Relaxed point defects in Bi2MgO4 (C2/m)

Each is one defect in a periodic cell, named by the atoms that it adds and removes. Nearby atoms may have rearranged, and its site needn't be the most stable one. Unless it was free, the lattice is the bulk crystal's, which may come from another functional.

Cr in place of one Mg atom (Bi16CrMg7O32, charge +3, atomic moments summing to 0.9 μB), loosely relaxed in HSE06:
56
Lattice="-4.5995 6.73 -4.8739 -4.5995 -6.73 -4.8739 -8.3747 0 4.7161" pbc="T T T"
O -11.328 -0.001 -7.528
Mg -6.957 -1.586 -7.287
Mg -6.957 1.588 -7.286
O -8.997 -1.691 -7.242
O -8.996 1.69 -7.238
Bi -9.38 -0.002 -5.851
O -7.207 0 -5.896
O -7.151 -3.127 -5.771
O -7.151 3.117 -5.762
Bi -13 -0.002 -4.178
Bi -6.539 -1.703 -4.126
Bi -6.539 1.698 -4.123
O -8.556 -5.09 -3.96
Bi -6.391 -5.064 -4.018
Bi -12.825 -3.352 -3.979
O -15.112 -0.005 -4.01
O -8.556 5.09 -3.962
Bi -6.391 5.061 -4.017
O -8.633 -1.487 -3.843
O -8.632 1.463 -3.843
O -6.768 -3.354 -2.695
O -13.316 -1.714 -2.745
O -13.318 1.712 -2.743
O -6.775 3.351 -2.698
O -10.508 -0.022 -2.631
Mg -8.787 -6.721 -2.515
Mg -8.788 -3.466 -2.517
Cr -8.787 0.012 -2.515
Mg -8.786 3.5 -2.511
O -7.068 -0.017 -2.395
O -10.806 -3.35 -2.335
O -4.251 -1.714 -2.282
O -4.261 1.713 -2.287
O -10.799 3.356 -2.331
O -8.943 -1.477 -1.176
O -8.941 1.475 -1.196
O -9.017 -5.079 -1.066
O -9.017 5.101 -1.071
Bi -11.183 -5.057 -1.013
Bi -4.747 -3.349 -1.047
O -2.461 0.007 -1.02
Bi -4.743 3.349 -1.043
Bi -11.183 5.07 -1.013
Bi -11.038 -1.697 -0.903
Bi -4.574 0 -0.851
Bi -11.035 1.705 -0.908
O -10.424 -3.125 0.743
O -10.422 3.12 0.731
Bi -8.195 -0.004 0.82
Bi -8.235 -3.384 0.883
O -10.367 0 0.865
O -8.577 -1.69 2.208
O -8.579 1.691 2.211
Mg -10.615 -1.584 2.256
Mg -10.619 1.588 2.256
O -6.245 0.006 2.497

Cr in place of one Mg atom (Bi16CrMg7O32, charge +2, atomic moments summing to 1.8 μB), relaxed in HSE06:
56
Lattice="-4.5995 6.73 -4.8739 -4.5995 -6.73 -4.8739 -8.3747 0 4.7161" pbc="T T T"
O -11.34 -0.005 -7.54
Mg -6.915 -1.646 -7.291
Mg -6.92 1.629 -7.281
O -8.965 -1.694 -7.239
O -8.965 1.687 -7.238
Bi -9.314 -3.372 -5.894
Bi -9.332 -0.006 -5.871
O -7.177 -0.004 -5.893
Bi -9.318 3.368 -5.898
O -7.157 -3.23 -5.817
O -7.157 3.201 -5.802
Bi -12.952 0 -4.156
O -8.571 -5.079 -3.959
Bi -6.418 -5.059 -4.037
Bi -6.495 -1.682 -4.049
O -15.068 -0.007 -4.007
Bi -6.499 1.674 -4.044
Bi -6.423 5.05 -4.036
O -8.574 5.072 -3.965
O -8.627 -1.517 -3.841
O -8.629 1.48 -3.827
O -6.768 -3.36 -2.68
O -13.249 -1.699 -2.724
O -13.263 1.704 -2.733
O -6.776 3.354 -2.683
Mg -8.784 -3.43 -2.521
O -10.636 0.017 -2.503
Cr -8.787 0 -2.515
O -6.938 -0.016 -2.525
Mg -8.79 3.432 -2.509
O -10.798 -3.354 -2.346
O -4.31 -1.703 -2.296
O -4.324 1.699 -2.305
O -10.805 3.362 -2.349
O -8.945 -1.48 -1.203
O -8.948 1.518 -1.189
O -9.001 -5.071 -1.065
O -9.003 5.08 -1.071
Bi -11.153 -5.05 -0.993
Bi -11.075 -1.674 -0.987
O -2.508 0.008 -1.022
Bi -11.08 1.683 -0.981
Bi -11.156 5.06 -0.992
Bi -4.624 0 -0.873
O -10.417 -3.201 0.773
Bi -8.241 0.007 0.84
O -10.416 3.23 0.788
Bi -8.255 -3.369 0.867
O -10.396 0.003 0.864
Bi -8.258 3.372 0.864
O -8.609 -1.686 2.208
O -8.608 1.694 2.208
Mg -10.654 -1.629 2.251
Mg -10.658 1.645 2.26
Mg -4.189 0 2.359
O -6.236 0.005 2.511

Cr in place of one Mg atom (Bi16CrMg7O32, charge +1, atomic moments summing to 2.7 μB), relaxed in HSE06:
56
Lattice="-4.5995 6.73 -4.8739 -4.5995 -6.73 -4.8739 -8.3747 0 4.7161" pbc="T T T"
O -11.351 -0.003 -7.533
Mg -6.906 -1.661 -7.293
Mg -6.906 1.661 -7.292
O -8.951 -1.684 -7.216
O -8.951 1.687 -7.214
Bi -9.289 -3.363 -5.862
O -7.145 -3.289 -5.85
O -7.142 0.004 -5.897
O -7.144 3.291 -5.851
Bi -9.289 3.37 -5.86
Bi -9.284 0.003 -5.832
Bi -12.927 -0.003 -4.139
O -8.572 -5.061 -3.951
Bi -6.427 -5.053 -4.026
Bi -6.44 -1.676 -4.017
O -15.054 -0.005 -4.013
Bi -6.439 1.669 -4.017
O -8.572 5.05 -3.953
Bi -6.427 5.045 -4.024
O -8.584 -1.555 -3.856
O -8.583 1.544 -3.861
O -6.763 -3.358 -2.661
O -13.238 -1.695 -2.729
O -13.239 1.691 -2.729
O -6.762 3.353 -2.659
O -6.808 -0.002 -2.586
Mg -8.787 -3.382 -2.516
Cr -8.787 0 -2.515
Mg -8.787 3.383 -2.513
O -10.812 -3.353 -2.371
O -10.767 0.002 -2.443
O -10.811 3.358 -2.369
O -4.335 -1.691 -2.301
O -4.336 1.696 -2.301
O -8.991 -1.544 -1.169
O -8.99 1.555 -1.173
O -9.002 -5.049 -1.077
O -9.002 5.062 -1.078
Bi -11.147 -5.045 -1.005
Bi -11.135 -1.669 -1.013
O -2.52 0.005 -1.017
Bi -11.134 1.676 -1.013
Bi -11.147 5.053 -1.004
Bi -4.647 0.004 -0.891
Bi -8.285 -3.37 0.83
O -10.43 -3.291 0.821
Bi -8.29 -0.003 0.802
O -10.429 3.289 0.821
Bi -8.285 3.363 0.832
O -10.433 -0.003 0.867
O -8.623 -1.686 2.185
O -8.623 1.684 2.186
Mg -10.668 -1.66 2.262
Mg -10.668 1.661 2.264
Mg -4.187 0 2.359
O -6.223 0.003 2.503

Cr in place of one Mg atom (Bi16CrMg7O32, atomic moments summing to 2.1 μB), relaxed in HSE06:
56
Lattice="-4.5995 6.73 -4.8739 -4.5995 -6.73 -4.8739 -8.3747 0 4.7161" pbc="T T T"
O -11.355 -0.001 -7.529
Mg -6.896 -1.67 -7.296
Mg -6.896 1.672 -7.296
O -8.938 -1.681 -7.215
O -8.938 1.692 -7.218
Bi -9.301 -3.357 -5.859
O -7.13 -3.303 -5.851
O -7.119 0.006 -5.884
O -7.137 3.316 -5.862
Bi -9.29 3.363 -5.864
Bi -9.275 0 -5.816
Bi -12.915 -0.007 -4.135
O -8.581 -5.065 -3.958
Bi -6.427 -5.049 -4.027
Bi -6.413 -1.674 -4.023
O -15.052 -0.004 -4.009
Bi -6.413 1.659 -4.01
Bi -6.43 5.043 -4.017
O -8.592 -1.548 -3.867
O -8.592 1.543 -3.862
O -8.58 5.048 -3.949
O -6.766 -3.372 -2.653
O -13.228 -1.692 -2.723
O -13.228 1.699 -2.723
O -6.805 -0.003 -2.592
O -6.76 3.368 -2.641
Mg -8.79 -3.37 -2.519
Cr -8.788 0 -2.515
Mg -8.784 3.369 -2.51
O -10.815 -3.367 -2.389
O -10.77 0.003 -2.438
O -10.808 3.373 -2.377
O -4.345 -1.698 -2.306
O -4.347 1.692 -2.307
O -8.983 -1.543 -1.168
O -8.982 1.546 -1.163
O -8.994 -5.047 -1.08
O -8.992 5.067 -1.071
Bi -11.144 -5.043 -1.012
Bi -11.161 -1.658 -1.019
O -2.523 0.005 -1.02
Bi -11.163 1.675 -1.007
Bi -11.147 5.049 -1.004
Bi -4.659 0.008 -0.894
Bi -8.283 -3.363 0.833
O -10.437 -3.315 0.832
Bi -8.299 -0.001 0.786
O -10.444 3.304 0.821
Bi -8.273 3.357 0.829
O -10.455 -0.007 0.854
O -8.636 -1.692 2.189
O -8.637 1.681 2.184
Mg -10.677 -1.672 2.267
Mg -10.678 1.67 2.265
Mg -4.187 0 2.359
O -6.218 0.002 2.499

Mn in place of one Bi atom (Bi15Mg8MnO32, charge +4, atomic moments summing to 1.8 μB), loosely relaxed in r2SCAN:
56
Lattice="-4.5995 6.73 -4.8739 -4.5995 -6.73 -4.8739 -8.3747 0 4.7161" pbc="T T T"
O -11.49 -0.059 -7.676
Mg -13.415 0.093 -7.258
O -8.827 1.469 -7.18
O -8.931 -1.277 -6.895
Mn -8.666 0.171 -6.095
O -7.168 -3.252 -5.969
O -7.166 3.366 -5.926
O -7.01 0.169 -5.848
Bi -9.307 3.342 -5.754
Bi -9.217 -3.223 -5.436
O -9.381 0.677 -4.728
Bi -6.512 4.993 -4.18
Bi -12.833 0.001 -4.093
O -8.679 4.899 -4.068
Bi -6.408 -5.137 -4.039
O -8.582 -4.921 -4.013
Bi -6.305 -1.768 -3.915
O -14.999 0.028 -3.897
O -8.471 -1.895 -3.812
Bi -5.878 1.688 -3.769
O -6.825 0.075 -2.781
O -6.841 3.27 -2.779
Mg -15.224 -1.772 -2.689
O -13.216 -1.74 -2.703
O -6.604 -3.474 -2.554
Mg -8.85 -0.184 -2.621
O -13.085 1.739 -2.62
Mg -15.109 1.823 -2.582
Mg -2.397 -1.689 -2.468
Mg -2.366 1.735 -2.464
O -10.821 -3.38 -2.414
Mg -8.712 -3.393 -2.359
O -10.885 -0.063 -2.385
O -10.827 3.47 -2.414
Mg -8.77 3.576 -2.355
O -4.484 -1.69 -2.226
O -4.401 1.693 -2.223
O -8.954 1.677 -1.413
O -8.989 -5.025 -1.056
O -9.013 -1.684 -1.058
Bi -11.027 1.705 -1.121
O -9.007 5.158 -1.083
Bi -11.161 -5.023 -0.97
Bi -11.194 -1.722 -1.009
O -2.601 -0.034 -0.991
Bi -11.184 5.128 -1.018
Bi -4.737 0.014 -0.784
Bi -8.278 -3.284 0.807
Bi -8.334 0.038 0.789
O -10.551 0.153 0.776
O -10.486 3.318 0.778
O -10.446 -3.369 0.895
Bi -8.221 3.335 0.874
O -8.725 -1.589 2.159
O -8.695 1.703 2.215
O -6.24 0.055 2.451

Mn in place of one Bi atom (Bi15Mg8MnO32, charge +2, atomic moments summing to 1.9 μB), loosely relaxed in r2SCAN:
56
Lattice="-4.5995 6.73 -4.8739 -4.5995 -6.73 -4.8739 -8.3747 0 4.7161" pbc="T T T"
O -11.449 -0.03 -7.617
Mg -13.4 0.049 -7.277
O -8.811 1.521 -7.196
O -8.909 -1.343 -6.881
Mn -8.674 0.187 -6.095
O -7.137 -3.303 -5.916
O -6.967 0.136 -5.892
O -7.147 3.382 -5.909
Bi -9.294 3.331 -5.777
Bi -9.208 -3.19 -5.476
O -9.33 0.708 -4.668
Bi -12.828 0.001 -4.089
Bi -6.49 5.005 -4.126
Bi -6.383 -5.124 -4.031
O -8.564 -4.944 -4.005
O -15.003 0.015 -3.971
O -8.648 4.986 -4.025
Bi -6.306 -1.753 -3.923
O -8.48 -1.908 -3.825
Bi -5.921 1.674 -3.802
O -6.847 0.066 -2.771
O -6.889 3.244 -2.787
O -13.213 -1.71 -2.681
Mg -8.901 -0.139 -2.682
O -13.13 1.729 -2.721
O -6.619 -3.45 -2.557
Mg -15.227 -1.722 -2.635
Mg -15.123 1.814 -2.607
Mg -2.358 -1.661 -2.477
Mg -2.357 1.73 -2.467
O -10.808 -3.377 -2.405
Mg -8.724 -3.394 -2.37
O -10.911 -0.067 -2.402
O -10.835 3.468 -2.441
Mg -8.814 3.543 -2.357
O -4.396 1.676 -2.271
O -4.453 -1.675 -2.23
O -9.03 1.681 -1.367
O -8.977 -5.034 -1.084
O -9.022 -1.66 -1.084
Bi -11.148 1.707 -1.107
O -9.006 5.119 -1.094
Bi -11.147 -5.04 -0.981
Bi -11.2 -1.704 -1.007
O -2.585 -0.018 -0.959
Bi -11.186 5.107 -1.009
Bi -4.725 0.023 -0.78
Bi -8.245 -3.298 0.807
Bi -8.365 0.026 0.764
O -10.43 -3.355 0.882
O -10.524 0.036 0.865
O -10.479 3.39 0.853
Bi -8.286 3.352 0.867
O -8.677 -1.625 2.175
O -8.699 1.695 2.208
O -6.221 0.041 2.461

Mn in place of one Bi atom (Bi15Mg8MnO32, atomic moments summing to 3.8 μB), loosely relaxed in r2SCAN:
56
Lattice="-4.5995 6.73 -4.8739 -4.5995 -6.73 -4.8739 -8.3747 0 4.7161" pbc="T T T"
O -11.521 -0.003 -7.505
O -8.851 -1.419 -6.976
O -8.851 1.42 -6.973
O -7.104 -3.348 -5.894
O -7.105 3.356 -5.892
Bi -9.252 -3.205 -5.767
O -6.654 0.002 -5.84
Bi -9.253 3.208 -5.762
Mn -8.689 0.001 -5.668
O -8.541 -1.389 -4.227
Bi -12.857 -0.004 -4.178
O -8.54 1.393 -4.222
Bi -6.491 -5.078 -3.96
Bi -6.316 -1.68 -4.029
O -15.026 -0.007 -4.02
Bi -6.316 1.674 -4.031
Bi -6.492 5.07 -3.962
O -8.645 -5.004 -3.941
O -8.645 4.992 -3.945
O -13.164 -1.706 -2.772
O -13.165 1.697 -2.771
O -6.705 -0.002 -2.651
O -6.841 -3.349 -2.635
Mg -15.192 -1.627 -2.555
Mg -8.79 -0.001 -2.623
Mg -15.194 1.625 -2.555
O -6.838 3.346 -2.633
O -10.839 -0.001 -2.458
Mg -8.832 -3.505 -2.424
O -10.866 -3.418 -2.413
Mg -2.352 -1.715 -2.434
Mg -2.35 1.712 -2.432
O -10.863 3.415 -2.41
Mg -8.831 3.502 -2.424
O -4.379 -1.728 -2.305
O -4.377 1.732 -2.307
O -9.025 -1.708 -1.23
O -9.021 1.704 -1.225
O -9.055 -5.083 -1.08
Bi -11.173 -1.677 -1.078
Bi -11.171 1.676 -1.076
O -9.053 5.084 -1.083
Bi -4.724 0.002 -0.971
O -2.556 0.006 -1.007
Bi -11.207 -5.047 -0.95
Bi -11.206 5.05 -0.949
Bi -8.299 -3.339 0.775
O -10.496 -0.01 0.823
Bi -8.341 -0.007 0.788
Bi -8.296 3.328 0.773
O -10.472 -3.404 0.856
O -10.468 3.391 0.852
O -8.694 -1.68 2.164
O -8.693 1.67 2.161
Mg -4.307 0 2.346
O -6.322 0.001 2.507

Mn in place of one Bi atom (Bi15Mg8MnO32, charge -2, atomic moments summing to 4.1 μB), loosely relaxed in r2SCAN:
56
Lattice="-4.5995 6.73 -4.8739 -4.5995 -6.73 -4.8739 -8.3747 0 4.7161" pbc="T T T"
O -11.409 -0.009 -7.405
Mg -6.891 -1.647 -7.29
Mg -6.891 1.66 -7.301
O -8.942 -1.607 -7.116
O -8.939 1.62 -7.15
O -7.081 -3.325 -5.894
O -6.843 0.001 -5.867
O -7.075 3.335 -5.894
Bi -9.254 -3.269 -5.795
Mn -8.886 0.011 -5.813
Bi -9.265 3.275 -5.808
Bi -12.88 0 -4.136
O -8.607 1.551 -4.088
Bi -6.41 1.665 -4.06
Bi -6.397 -1.685 -4.043
O -8.592 -1.629 -4.031
O -15.077 -0.01 -4.041
O -8.586 -5.058 -3.898
Bi -6.375 -5.084 -3.871
O -8.584 5.049 -3.905
Bi -6.39 5.06 -3.885
O -13.23 -1.703 -2.755
O -13.231 1.691 -2.759
O -6.791 -3.347 -2.583
Mg -8.822 -0.01 -2.634
O -6.764 -0.003 -2.646
O -6.819 3.327 -2.602
Mg -8.81 -3.397 -2.523
Mg -8.826 3.416 -2.514
O -10.838 -3.368 -2.412
Mg -2.298 -1.699 -2.391
O -10.859 0 -2.434
Mg -2.298 1.702 -2.387
O -10.852 3.374 -2.421
O -4.322 -1.696 -2.32
O -4.321 1.704 -2.317
O -9.021 1.689 -1.161
O -9.01 -5.037 -1.073
O -9.014 -1.673 -1.136
O -9.025 5.044 -1.081
Bi -11.2 -5.039 -0.997
Bi -11.179 -1.683 -1.022
O -2.478 -0.003 -1.014
Bi -11.179 1.68 -1.036
Bi -11.203 5.061 -1.007
Bi -4.653 0.002 -0.945
Bi -8.294 -3.366 0.735
Bi -8.319 -0.008 0.741
O -10.483 -3.361 0.829
O -10.484 -0.004 0.823
O -10.48 3.351 0.841
Bi -8.312 3.358 0.75
O -8.647 -1.67 2.142
O -8.647 1.681 2.149
Mg -4.227 0.004 2.339
O -6.249 -0.003 2.478

Mn in place of one Bi atom (Bi15Mg8MnO32, charge -1, atomic moments summing to 4.7 μB), loosely relaxed in r2SCAN:
56
Lattice="-4.5995 6.73 -4.8739 -4.5995 -6.73 -4.8739 -8.3747 0 4.7161" pbc="T T T"
O -11.407 -0.003 -7.394
Mg -6.887 -1.654 -7.287
Mg -6.886 1.659 -7.295
O -8.943 -1.617 -7.125
O -8.939 1.63 -7.143
O -7.085 -3.329 -5.899
O -6.843 -0.004 -5.855
O -7.086 3.336 -5.894
Bi -9.248 -3.275 -5.805
Mn -8.885 0.008 -5.819
Bi -9.253 3.278 -5.812
Bi -6.411 -1.681 -4.05
Bi -12.889 -0.005 -4.127
O -8.602 1.561 -4.074
Bi -6.419 1.66 -4.06
O -8.592 -1.628 -4.03
O -15.059 -0.004 -4.024
O -8.567 -5.062 -3.899
Bi -6.385 -5.077 -3.868
O -8.571 5.057 -3.897
Bi -6.395 5.062 -3.872
O -13.223 -1.702 -2.758
O -13.222 1.696 -2.76
O -6.769 -0.007 -2.652
O -6.794 -3.36 -2.586
Mg -8.827 -0.008 -2.631
O -6.813 3.341 -2.599
Mg -8.817 -3.39 -2.531
Mg -8.825 3.411 -2.517
O -10.849 -3.377 -2.409
Mg -2.294 -1.699 -2.391
O -10.865 -0.001 -2.417
Mg -2.296 1.703 -2.39
O -10.851 3.384 -2.409
O -4.32 -1.697 -2.318
O -4.319 1.699 -2.319
O -9.028 1.686 -1.157
O -9.039 -5.036 -1.083
O -9.03 -1.681 -1.144
O -9.04 5.047 -1.083
Bi -11.191 -5.043 -1.003
Bi -11.178 -1.679 -1.018
Bi -4.635 0.005 -0.954
O -2.484 0.001 -1.031
Bi -11.174 1.687 -1.019
Bi -11.193 5.053 -0.999
Bi -8.309 -3.364 0.737
Bi -8.33 -0.004 0.727
Bi -8.311 3.356 0.742
O -10.467 -3.366 0.838
O -10.476 -0.006 0.806
O -10.469 3.356 0.835
O -8.643 -1.676 2.128
O -8.645 1.672 2.129
Mg -4.228 0.003 2.345
O -6.254 0.003 2.485

Mn in place of one Bi atom (Bi15Mg8MnO32, charge +1, atomic moments summing to 2.9 μB), loosely relaxed in r2SCAN:
56
Lattice="-4.5995 6.73 -4.8739 -4.5995 -6.73 -4.8739 -8.3747 0 4.7161" pbc="T T T"
O -11.537 -0.009 -7.558
O -8.824 -1.377 -6.926
O -8.827 1.367 -6.924
O -7.11 -3.375 -5.899
O -6.78 0 -5.909
O -7.106 3.369 -5.904
Bi -9.235 -3.196 -5.701
Mn -8.533 -0.003 -5.686
Bi -9.227 3.194 -5.696
O -8.489 -1.354 -4.26
O -8.487 1.349 -4.263
Bi -12.873 -0.005 -4.179
Bi -6.502 -5.09 -4.018
O -8.647 -4.965 -3.958
O -15.038 -0.003 -4.026
O -8.648 4.937 -3.975
Bi -6.507 5.078 -4.025
Bi -6.241 -1.709 -3.914
Bi -6.241 1.701 -3.914
O -13.185 -1.695 -2.754
O -13.186 1.689 -2.751
O -6.833 -3.344 -2.645
Mg -15.206 -1.703 -2.61
Mg -8.791 -0.001 -2.624
O -6.703 -0.003 -2.614
Mg -15.207 1.693 -2.609
O -6.833 3.338 -2.643
Mg -2.376 -1.711 -2.462
O -10.835 0.002 -2.476
Mg -2.371 1.702 -2.458
Mg -8.828 -3.509 -2.394
O -10.865 -3.414 -2.432
O -10.863 3.417 -2.428
Mg -8.827 3.519 -2.394
O -4.42 -1.723 -2.288
O -4.416 1.723 -2.287
O -9.019 -1.711 -1.248
O -9.013 1.71 -1.242
O -9.059 -5.086 -1.09
Bi -11.17 -1.672 -1.097
Bi -11.159 1.677 -1.095
O -9.057 5.099 -1.095
Bi -11.22 -5.048 -0.972
O -2.577 0.003 -0.982
Bi -11.215 5.06 -0.973
Bi -4.746 -0.003 -0.927
Bi -8.303 -3.341 0.797
O -10.513 -0.007 0.838
Bi -8.354 -0.002 0.795
Bi -8.298 3.332 0.793
O -10.486 -3.393 0.852
O -10.481 3.388 0.851
O -8.707 -1.679 2.169
O -8.703 1.674 2.167
Mg -4.306 0.021 2.378
O -6.325 0.006 2.481

Mn in place of one Bi atom (Bi15Mg8MnO32, charge +3, atomic moments summing to 1 μB), loosely relaxed in r2SCAN:
56
Lattice="-4.5995 6.73 -4.8739 -4.5995 -6.73 -4.8739 -8.3747 0 4.7161" pbc="T T T"
O -11.485 -0.055 -7.686
Mg -13.401 0.066 -7.23
O -8.826 1.48 -7.197
O -8.908 -1.275 -6.892
Mn -8.662 0.186 -6.102
O -7.159 -3.241 -5.932
O -7.158 3.373 -5.941
O -7.009 0.205 -5.832
Bi -9.294 3.357 -5.767
Bi -9.212 -3.204 -5.424
O -9.409 0.688 -4.751
Bi -6.518 4.987 -4.19
Bi -6.406 -5.131 -4.057
Bi -12.827 -0.001 -4.07
O -8.678 4.903 -4.08
O -8.576 -4.905 -4.019
Bi -6.316 -1.754 -3.919
O -15.005 0.013 -3.899
O -8.475 -1.877 -3.811
Bi -5.881 1.683 -3.773
O -6.835 0.082 -2.773
O -6.865 3.259 -2.792
Mg -15.207 -1.777 -2.698
O -13.199 -1.727 -2.679
O -13.124 1.734 -2.702
O -6.601 -3.459 -2.561
Mg -8.871 -0.161 -2.589
Mg -15.116 1.829 -2.631
Mg -2.371 -1.656 -2.506
Mg -2.358 1.722 -2.479
O -10.799 -3.379 -2.407
O -10.893 -0.066 -2.415
O -10.825 3.458 -2.443
Mg -8.708 -3.379 -2.346
Mg -8.796 3.533 -2.348
O -4.479 -1.667 -2.224
O -4.394 1.7 -2.224
O -9.004 1.666 -1.368
O -8.972 -5.033 -1.075
O -9.009 -1.664 -1.071
Bi -11.123 1.699 -1.11
O -8.999 5.123 -1.098
Bi -11.144 -5.032 -0.994
Bi -11.19 -1.701 -1.017
O -2.598 -0.016 -0.954
Bi -11.181 5.102 -1.042
Bi -4.738 0.026 -0.773
Bi -8.245 -3.296 0.814
Bi -8.367 0.017 0.792
O -10.467 3.361 0.841
O -10.437 -3.35 0.869
O -10.53 0.034 0.878
Bi -8.267 3.335 0.867
O -8.68 -1.635 2.199
O -8.694 1.696 2.228
O -6.217 0.043 2.449

Mn in place of one Bi atom (Bi15Mg8MnO32, charge +4, atomic moments summing to 1.8 μB), loosely relaxed in HSE06:
56
Lattice="-4.5995 6.73 -4.8739 -4.5995 -6.73 -4.8739 -8.3747 0 4.7161" pbc="T T T"
O -11.512 -0.053 -7.697
Mg -13.421 0.091 -7.238
O -8.818 1.464 -7.18
O -8.932 -1.254 -6.897
Mn -8.65 0.172 -6.122
O -7.184 -3.247 -5.986
O -7.017 0.176 -5.851
O -7.174 3.381 -5.927
Bi -9.296 3.366 -5.758
Bi -9.203 -3.223 -5.421
O -9.372 0.629 -4.767
Bi -6.532 4.991 -4.179
Bi -12.856 0.007 -4.067
O -8.68 4.882 -4.082
Bi -6.421 -5.137 -4.034
O -8.579 -4.901 -4.027
Bi -6.305 -1.781 -3.893
O -14.995 0.019 -3.907
O -8.466 -1.909 -3.802
Bi -5.892 1.682 -3.756
O -6.826 0.058 -2.783
O -6.846 3.269 -2.797
Mg -15.215 -1.773 -2.687
O -13.213 -1.742 -2.711
O -6.612 -3.479 -2.566
Mg -8.844 -0.201 -2.594
O -13.077 1.741 -2.621
Mg -15.102 1.83 -2.573
Mg -2.402 -1.697 -2.456
Mg -2.367 1.75 -2.475
O -10.825 -3.38 -2.393
O -10.882 -0.066 -2.373
O -10.833 3.47 -2.392
Mg -8.712 -3.397 -2.344
Mg -8.767 3.579 -2.348
O -4.493 -1.682 -2.221
O -4.405 1.67 -2.23
O -8.955 1.681 -1.429
Bi -11.006 1.698 -1.122
O -9.008 5.16 -1.081
Bi -11.148 -5.029 -0.972
O -8.994 -5.026 -1.048
Bi -11.186 -1.717 -1.012
O -9.021 -1.69 -1.042
O -2.607 -0.039 -0.994
Bi -11.16 5.129 -1.009
Bi -4.72 0.02 -0.791
O -10.541 0.194 0.735
Bi -8.287 -3.289 0.821
Bi -8.334 0.051 0.805
O -10.472 3.316 0.752
O -10.436 -3.374 0.898
Bi -8.231 3.341 0.883
O -8.738 -1.577 2.138
O -8.694 1.708 2.205
O -6.245 0.056 2.466

Mn in place of one Bi atom (Bi15Mg8MnO32, charge +3, atomic moments summing to 1 μB), loosely relaxed in HSE06:
56
Lattice="-4.5995 6.73 -4.8739 -4.5995 -6.73 -4.8739 -8.3747 0 4.7161" pbc="T T T"
O -11.506 -0.052 -7.704
Mg -13.404 0.062 -7.206
O -8.813 1.473 -7.201
O -8.915 -1.247 -6.894
Mn -8.642 0.189 -6.133
O -7.178 -3.232 -5.941
O -7.164 3.394 -5.95
O -7.014 0.206 -5.849
Bi -9.282 3.382 -5.773
Bi -9.204 -3.205 -5.407
O -9.378 0.652 -4.789
Bi -6.539 4.985 -4.191
Bi -6.426 -5.133 -4.05
Bi -12.84 -0.002 -4.06
O -8.68 4.884 -4.098
O -8.579 -4.883 -4.033
Bi -6.315 -1.765 -3.901
O -14.993 0.006 -3.908
O -8.472 -1.887 -3.802
Bi -5.889 1.678 -3.76
O -6.839 0.071 -2.778
O -6.875 3.252 -2.813
Mg -15.199 -1.776 -2.702
O -13.193 -1.726 -2.684
O -13.117 1.732 -2.714
O -6.612 -3.459 -2.576
Mg -8.866 -0.169 -2.556
Mg -15.106 1.841 -2.63
Mg -2.358 1.731 -2.49
O -10.801 -3.377 -2.388
O -10.888 -0.071 -2.403
O -10.831 3.458 -2.432
Mg -8.711 -3.379 -2.33
Mg -8.799 3.526 -2.339
O -4.486 -1.655 -2.215
O -4.399 1.674 -2.229
O -9.02 1.668 -1.377
O -8.979 -5.032 -1.069
O -9.017 -1.665 -1.058
Bi -11.125 1.699 -1.12
O -9.007 5.119 -1.098
Bi -11.132 -5.03 -0.992
Bi -11.184 -1.702 -1.018
Bi -11.168 5.099 -1.044
O -2.604 -0.018 -0.939
Bi -4.722 0.031 -0.775
Bi -8.249 -3.299 0.817
Bi -8.375 0.022 0.812
O -10.454 3.366 0.839
O -10.42 -3.351 0.871
O -10.515 0.034 0.884
Bi -8.276 3.341 0.876
Mg -10.74 -1.652 2.207
O -8.67 -1.636 2.187
O -8.693 1.702 2.222
O -6.218 0.046 2.469

Mn in place of one Bi atom (Bi15Mg8MnO32, charge +2, atomic moments summing to 1.9 μB), loosely relaxed in HSE06:
56
Lattice="-4.5995 6.73 -4.8739 -4.5995 -6.73 -4.8739 -8.3747 0 4.7161" pbc="T T T"
O -11.458 -0.033 -7.638
Mg -13.402 0.047 -7.269
O -8.812 1.524 -7.186
O -8.909 -1.34 -6.862
Mn -8.672 0.19 -6.106
O -7.14 -3.304 -5.918
O -6.983 0.139 -5.895
O -7.149 3.4 -5.917
Bi -9.274 3.342 -5.789
Bi -9.184 -3.183 -5.469
O -9.338 0.673 -4.685
Bi -12.843 0.001 -4.083
Bi -6.526 5.003 -4.131
Bi -6.409 -5.128 -4.028
O -8.565 -4.939 -4.013
O -14.997 0.014 -3.979
O -8.655 4.978 -4.035
Bi -6.323 -1.752 -3.913
O -8.477 -1.916 -3.819
Bi -5.934 1.667 -3.796
O -6.845 0.062 -2.775
O -6.889 3.24 -2.806
O -13.21 -1.706 -2.687
Mg -8.899 -0.14 -2.673
O -13.127 1.728 -2.727
O -6.616 -3.45 -2.569
Mg -15.228 -1.714 -2.63
Mg -15.123 1.814 -2.6
Mg -2.356 -1.657 -2.483
Mg -2.355 1.736 -2.473
O -10.809 -3.375 -2.389
Mg -8.721 -3.396 -2.36
O -10.909 -0.066 -2.393
O -10.839 3.465 -2.429
Mg -8.812 3.538 -2.354
O -4.399 1.662 -2.272
O -4.46 -1.671 -2.226
O -9.033 1.683 -1.368
O -8.978 -5.033 -1.079
O -9.023 -1.659 -1.078
Bi -11.134 1.706 -1.116
O -9.008 5.116 -1.093
Bi -11.126 -5.038 -0.983
Bi -11.178 -1.702 -1.011
O -2.583 -0.019 -0.956
Bi -11.164 5.106 -1.015
Bi -4.695 0.024 -0.78
Bi -8.259 -3.297 0.815
Bi -8.379 0.027 0.773
O -10.422 -3.359 0.883
O -10.516 0.037 0.863
O -10.472 3.397 0.853
Bi -8.303 3.357 0.877
O -8.67 -1.623 2.164
O -8.695 1.697 2.198
O -6.222 0.044 2.477
